Relaxed structures from a DFT study of a free-standing 0.61 nm thick (100) film of Al3Sc (Pm-3m); 3 atomic layers, both faces Al-terminated, with 6 H atoms/nm² adsorbed in an ordered layer on the top face

They can include metastable forms, forms that only their symmetry keeps from distorting, and reference structures, such as a clean host or a free molecule. Many lattices were held, and may come from another functional.

A film (5 Al, 1 H and 1 Sc atoms), relaxed in PBEsol:
7
Lattice="4.0866 0 0 0 4.0866 0 0 0 19.1" pbc="T T F"
Al 4.059 2.008 7.388
Al 2.007 4.058 7.387
Al 2.022 2.024 9.431
Sc 4.056 4.059 9.497
H 0.257 0.262 11.468
Al 3.971 2.055 11.559
Al 2.05 3.973 11.561

A film (5 Al, 1 H and 1 Sc atoms), relaxed in PBEsol:
7
Lattice="4.0866 0 0 0 4.0866 0 0 0 19.1" pbc="T T F"
Al 2.172 0.157 7.46
Al 0.156 2.173 7.46
Al 2.195 2.196 9.418
Sc 0.124 0.125 9.558
H 1.182 1.185 10.802
Al 4.007 2.12 11.721
Al 2.117 4.011 11.72

A film (5 Al, 1 H and 1 Sc atoms), relaxed in PBEsol:
7
Lattice="4.0866 0 0 0 4.0866 0 0 0 19.1" pbc="T T F"
Al 4.024 1.983 7.384
Al 1.98 4.027 7.384
Al 1.972 1.975 9.384
Sc 4.035 4.038 9.445
Al 2.024 0.057 11.463
Al 0.054 2.027 11.463
H 1.268 1.27 12.587

A film (5 Al, 1 H and 1 Sc atoms), relaxed in r2SCAN:
7
Lattice="4.0866 0 0 0 4.0866 0 0 0 19.1" pbc="T T F"
Al 4.024 1.986 7.366
Al 1.983 4.027 7.366
Al 1.971 1.974 9.375
Sc 4.037 4.039 9.451
Al 2.014 0.073 11.479
Al 0.07 2.017 11.479
H 1.257 1.26 12.597

A film (5 Al, 1 H and 1 Sc atoms), relaxed in PBEsol:
7
Lattice="4.0866 0 0 0 4.0866 0 0 0 19.1" pbc="T T F"
Al 0.002 1.907 7.41
Al 2.045 3.951 7.413
Sc 0.002 3.951 9.428
Al 2.045 1.907 9.479
Al 2.045 3.951 11.337
Al 0.002 1.907 11.54
H 0.002 1.907 13.158

A film (5 Al, 1 H and 1 Sc atoms), relaxed in r2SCAN:
7
Lattice="4.0866 0 0 0 4.0866 0 0 0 19.1" pbc="T T F"
Al 0.002 1.907 7.405
Al 2.045 3.951 7.394
Sc 0.002 3.951 9.43
Al 2.045 1.907 9.475
Al 2.045 3.951 11.334
Al 0.002 1.907 11.563
H 0.002 1.907 13.164
